Relaxed structures: C2/c BiVO4(110) on P63/mmc AgAlO2(11-20)

2 cells of BiVO4(110) on 1 of AgAlO2(11-20), with [001] along [1-100]; the film is strained by −2.8% and −3.3% in the plane and +3.8% along its normal. The learned potential PET-MAD placed the film on the substrate, for up to three pairs of terminations. DFT then relaxed up to 6 Å on each side of the interface, with the rest of the substrate held and the rest of the film rigid, and the same atoms of each slab alone.

The interface (26 Ag, 26 Al, 16 Bi, 116 O and 16 V atoms), relaxed in r2SCAN+rVV10:
200
Lattice="4.9696 0 0 0 12.2236 0 0 0 50.4" pbc="T T F"
Ag 3.475 3.053 6.504
Ag 1.503 9.163 6.506
O 3.514 0.934 6.567
O 3.511 5.17 6.571
O 1.46 7.045 6.567
O 1.459 11.281 6.574
Al 0.001 6.108 6.869
Al 0.001 12.221 6.87
Al 2.485 6.11 7.925
Al 2.485 12.222 7.924
Ag 0.902 3.055 8.002
Ag 4.072 9.167 8.001
O 0.892 0.98 8.088
O 0.891 5.129 8.088
O 4.079 7.09 8.087
O 4.079 11.242 8.089
Al 4.969 0 9.545
O 3.331 0.947 9.469
Ag 3.35 3.056 9.452
O 3.33 5.163 9.471
Al 4.969 6.112 9.545
O 1.64 7.058 9.469
Ag 1.623 9.167 9.451
O 1.639 11.276 9.47
Al 2.484 0.001 10.898
O 0.833 0.955 10.934
Ag 0.843 3.057 10.907
O 0.832 5.155 10.934
Al 2.485 6.112 10.898
O 4.137 7.067 10.934
Ag 4.129 9.168 10.906
O 4.136 11.268 10.935
Al 0 0 12.353
O 3.313 0.954 12.353
Ag 3.313 3.056 12.353
O 3.313 5.158 12.353
Al 0 6.112 12.353
O 1.657 7.065 12.353
Ag 1.657 9.168 12.353
O 1.657 11.27 12.353
Al 2.485 0 13.788
O 0.828 0.954 13.788
Ag 0.828 3.056 13.788
O 0.828 5.158 13.788
Al 2.485 6.112 13.788
O 4.141 7.065 13.788
Ag 4.141 9.168 13.788
O 4.141 11.27 13.788
Al 0 0 15.222
O 3.313 0.954 15.222
Ag 3.313 3.056 15.222
O 3.313 5.158 15.222
Al 0 6.112 15.222
O 1.657 7.065 15.222
Ag 1.657 9.168 15.222
O 1.657 11.27 15.222
Al 2.485 0 16.657
O 0.828 0.954 16.657
Ag 0.828 3.056 16.657
O 0.828 5.158 16.657
Al 2.485 6.112 16.657
O 4.141 7.065 16.657
Ag 4.141 9.168 16.657
O 4.141 11.27 16.657
Al 0 0 18.091
O 3.313 0.954 18.091
Ag 3.313 3.056 18.091
O 3.313 5.158 18.091
Al 0 6.112 18.091
O 1.657 7.065 18.091
Ag 1.657 9.168 18.091
O 1.657 11.27 18.091
Al 2.544 0.009 19.521
O 0.894 0.968 19.506
O 0.769 5.166 19.537
Al 2.425 6.121 19.527
O 4.076 7.076 19.513
O 4.199 11.281 19.537
Ag 0.838 3.067 19.557
Ag 4.132 9.177 19.558
Al 0.129 0.027 20.925
Al 4.844 6.138 20.935
O 1.516 7.087 20.948
O 3.458 0.982 20.957
Ag 3.338 3.087 21.026
O 3.192 5.191 20.982
Ag 1.633 9.195 21.024
O 1.778 11.304 20.967
O 1.075 1.063 22.325
O 3.899 7.166 22.349
Al 2.691 0.038 22.392
O 0.624 5.219 22.432
Al 2.282 6.155 22.403
O 4.336 11.339 22.423
Ag 0.875 3.145 22.494
Ag 4.096 9.255 22.492
Al 0.309 0.208 23.689
Al 4.674 6.313 23.712
O 1.763 11.283 23.746
O 3.171 5.187 23.823
O 1.383 7.065 23.791
O 3.624 0.928 23.873
Ag 3.403 3.051 23.99
Ag 1.535 9.153 23.974
O 1.073 0.944 25.257
O 0.659 3.683 25.401
O 4.33 6.919 25.405
O 3.485 9.47 25.54
Bi 1.904 5.638 25.693
Bi 2.78 11.815 25.692
V 0.591 2.263 26.396
O 1.004 10.528 26.369
V 3.83 8.188 26.547
O 3.272 4.338 26.759
O 4.045 1.617 26.91
O 2.345 7.529 27.153
O 1.54 2.419 27.72
O 0.006 6.026 27.912
O 4.706 8.777 27.911
O 2.1 12.11 27.973
V 1.033 10.774 28.058
V 3.792 4.863 28.28
O 4.607 11.46 28.887
Bi 3.54 1.224 29.096
O 4.409 3.518 29.12
O 1.933 9.687 29.052
O 2.414 5.421 29.167
Bi 1.231 7.417 29.209
Bi 3.657 10.012 30.634
Bi 1.201 3.877 30.668
O 4.951 5.823 30.695
O 2.484 11.944 30.709
O 0.548 1.555 30.893
O 3.047 7.712 30.943
O 3.03 2.544 31.416
O 0.546 8.656 31.416
V 1.266 0.293 31.78
V 3.751 6.404 31.78
O 2.46 5.298 32.067
O 4.944 11.41 32.067
O 0.023 3.972 32.679
O 2.508 10.084 32.679
V 3.707 2.86 32.966
V 1.222 8.972 32.966
O 1.948 0.608 33.328
O 4.433 6.72 33.328
O 4.451 1.571 33.79
O 1.967 7.683 33.79
O 2.466 3.376 34.063
O 4.951 9.488 34.063
Bi 1.247 5.386 34.166
Bi 3.732 11.498 34.166
Bi 1.242 1.879 35.44
Bi 3.727 7.991 35.44
O 0.021 3.887 35.536
O 2.506 9.999 35.536
O 3.011 5.696 35.817
O 0.526 11.808 35.817
O 3.032 0.542 36.271
O 0.547 6.654 36.271
V 3.752 4.402 36.636
V 1.267 10.514 36.636
O 2.461 3.296 36.923
O 4.946 9.408 36.923
O 0.024 1.97 37.535
O 2.509 8.082 37.535
V 3.708 0.858 37.821
V 1.224 6.97 37.821
O 4.434 4.718 38.183
O 1.95 10.83 38.183
O 1.968 5.681 38.646
O 4.453 11.793 38.646
O 2.508 1.434 38.909
O 0.023 7.546 38.909
Bi 1.276 3.399 38.991
Bi 3.761 9.511 38.991
Bi 3.79 5.954 40.333
Bi 1.305 12.066 40.333
O 4.934 1.861 40.362
O 2.45 7.973 40.362
O 3.06 3.789 40.657
O 0.575 9.901 40.657
O 0.583 4.772 41.257
O 3.068 10.884 41.257
V 3.78 2.452 41.457
V 1.295 8.564 41.457
O 2.408 1.385 41.778
O 4.893 7.496 41.778
O 2.775 6.049 42.44
O 0.29 12.161 42.44
V 1.382 4.999 42.784
V 3.867 11.111 42.784
O 4.532 2.646 42.941
O 2.047 8.757 42.941
O 2.001 3.592 43.485
O 4.486 9.704 43.485
Bi 1.369 1.451 43.679
Bi 3.854 7.563 43.679
O 0.463 5.818 43.914
O 2.947 11.93 43.914

The strained slab of C2/c BiVO4(110) alone (16 Bi, 64 O and 16 V atoms), relaxed in r2SCAN+rVV10:
96
Lattice="4.9696 0 0 0 12.2236 0 0 0 32" pbc="T T F"
O 2.032 1.485 6.894
O 4.518 7.596 6.894
Bi 1.144 5.837 7.131
Bi 3.628 11.95 7.131
O 0.488 3.708 7.339
O 2.975 9.82 7.34
O 2.933 4.641 7.848
O 0.447 10.753 7.849
V 1.112 2.294 8.028
V 3.597 8.406 8.028
O 4.684 1.245 8.364
O 2.2 7.357 8.364
O 0.092 5.903 9.016
O 2.576 12.015 9.016
V 3.692 4.83 9.338
V 1.207 10.942 9.338
O 1.924 2.511 9.553
O 4.409 8.623 9.553
O 4.413 3.494 10.145
O 1.927 9.605 10.144
O 2.538 5.427 10.429
O 0.053 11.539 10.428
Bi 3.671 1.335 10.479
Bi 1.186 7.446 10.479
Bi 1.223 3.881 11.808
Bi 3.708 9.993 11.808
O 4.951 5.846 11.881
O 2.466 11.958 11.881
O 0.548 1.632 12.193
O 3.032 7.744 12.194
O 3.028 2.552 12.611
O 0.543 8.664 12.611
V 1.264 0.3 12.976
V 3.748 6.412 12.976
O 2.457 5.306 13.263
O 4.942 11.418 13.263
O 0.02 3.979 13.874
O 2.505 10.091 13.874
V 3.704 2.868 14.161
V 1.22 8.979 14.161
O 1.946 0.616 14.523
O 4.43 6.728 14.523
O 4.449 1.579 14.986
O 1.964 7.691 14.986
O 2.464 3.384 15.258
O 4.948 9.495 15.258
Bi 1.245 5.394 15.361
Bi 3.73 11.506 15.361
Bi 1.239 1.887 16.635
Bi 3.724 7.999 16.635
O 0.019 3.895 16.731
O 2.503 10.007 16.731
O 3.009 5.704 17.012
O 0.524 11.816 17.012
O 3.029 0.55 17.466
O 0.544 6.662 17.466
V 3.75 4.41 17.831
V 1.265 10.522 17.831
O 2.458 3.304 18.118
O 4.943 9.416 18.118
O 0.022 1.978 18.73
O 2.506 8.089 18.73
V 3.706 0.866 19.017
V 1.221 6.978 19.017
O 4.432 4.726 19.379
O 1.947 10.838 19.379
O 1.965 5.689 19.841
O 4.45 11.801 19.841
O 2.505 1.442 20.104
O 0.02 7.553 20.104
Bi 1.274 3.407 20.186
Bi 3.758 9.518 20.186
Bi 3.787 5.962 21.528
Bi 1.302 12.074 21.528
O 4.932 1.869 21.558
O 2.447 7.981 21.558
O 3.057 3.797 21.852
O 0.573 9.909 21.852
O 0.581 4.78 22.452
O 3.065 10.892 22.452
V 3.777 2.46 22.652
V 1.292 8.572 22.652
O 2.405 1.392 22.974
O 4.89 7.504 22.974
O 2.772 6.057 23.635
O 0.288 12.169 23.635
V 1.379 5.007 23.98
V 3.864 11.119 23.98
O 4.529 2.653 24.136
O 2.044 8.765 24.136
O 1.999 3.6 24.68
O 4.484 9.712 24.68
Bi 1.367 1.459 24.875
Bi 3.852 7.57 24.875
O 0.46 5.826 25.109
O 2.945 11.938 25.109
